Relaxed structures from a DFT study of one V atom on free-standing monolayer 1T-SnS2 with two S vacancies, one in each face and as close as they can be

They can include metastable forms and reference structures, such as a clean host or a free molecule. Learned potentials proposed many of the starting structures, and made any amorphous part.

A slab (S30Sn16V, net moment 3 μB), relaxed in r2SCAN+rVV10:
47
Lattice="14.6204 0 0 -7.3102 12.6617 0 0 0 17" pbc="T T F"
S -4.599 12.189 6.776
S 9.762 5.928 6.931
S -0.735 5.952 6.909
S 0.733 2.763 7.002
S -2.814 9.032 6.961
S 0.933 9.117 7.063
S -0.939 12.272 7.109
S 6.198 12.342 7.076
S 4.475 2.702 7.237
S 8.203 2.666 7.213
S 2.733 5.872 7.168
S 6.316 5.878 7.172
S 4.541 9.104 7.198
S 8.117 9.129 7.224
S 2.738 12.396 7.281
V 0.85 0.619 7.479
Sn 11.852 4.584 8.075
Sn -0.974 7.949 8.412
Sn -2.83 11.135 8.414
Sn 10.019 7.893 8.45
Sn 6.325 1.669 8.641
Sn 8.189 4.835 8.603
Sn 0.84 4.856 8.579
Sn 2.689 8.017 8.595
Sn 6.343 7.973 8.647
Sn 0.835 11.133 8.59
Sn 4.531 4.866 8.661
Sn 4.532 11.211 8.684
Sn 9.809 1.641 8.942
Sn 2.816 1.723 8.856
Sn 8.215 11.016 8.886
S -2.782 6.696 9.715
Sn -0.499 1.518 9.835
S -1.04 10.034 9.917
S 0.839 6.989 9.997
S -4.47 9.985 10.048
S 4.552 0.483 10.114
S 6.341 3.773 10.098
S 9.923 3.773 10.119
S -0.918 3.92 10.134
S 2.661 3.853 10.149
S 8.208 6.945 10.056
S 4.513 6.982 10.116
S 2.674 10.127 10.078
S 8.023 0.514 10.207
S 11.759 0.639 10.224
S 6.286 10.107 10.202

A slab (S30Sn16V, net moment 3 μB), relaxed in r2SCAN+rVV10:
47
Lattice="14.6204 0 0 -7.3102 12.6617 0 0 0 17" pbc="T T F"
S 6.497 12.17 5.972
S -4.287 11.927 6.813
S 4.637 2.825 7.128
S 8.298 8.891 7.196
S -2.57 8.863 7.297
S -0.76 12.213 7.255
S 6.415 5.88 7.356
S 4.649 9.138 7.361
S 8.385 2.703 7.458
S 10.267 5.73 7.461
S 2.641 5.942 7.538
S 0.972 9.049 7.452
S 2.761 12.352 7.502
V 14.025 0.523 7.72
S -0.74 5.651 7.734
Sn 2.616 1.522 8.041
S 12.401 2.361 8.02
Sn -6.299 11.072 8.429
Sn -2.68 11.154 8.535
Sn 6.347 1.669 8.697
Sn -4.499 7.955 8.748
Sn 4.534 4.822 8.801
Sn 8.238 4.819 8.824
Sn 6.439 8.002 8.804
Sn 4.807 11.317 8.846
Sn 2.885 8.128 8.872
Sn 0.98 11.213 8.871
Sn -0.85 8.061 8.957
Sn 10.051 1.603 9.158
Sn -2.658 4.841 9.192
Sn 1.003 5.097 9.417
S 4.27 0.66 9.862
S -4.545 10.191 10.024
S 2.723 3.667 10.246
S 6.341 3.732 10.229
S 8.292 6.928 10.237
Sn 13.598 1.626 10.269
S 4.633 6.93 10.291
S 6.576 10.023 10.257
S -0.956 10.23 10.25
S 2.907 10.23 10.287
S 8.023 0.634 10.361
S 10.03 3.809 10.437
S -2.734 7.064 10.411
S 0.991 7.244 10.567
S -0.913 4.071 10.929
S 11.471 0.653 11.028
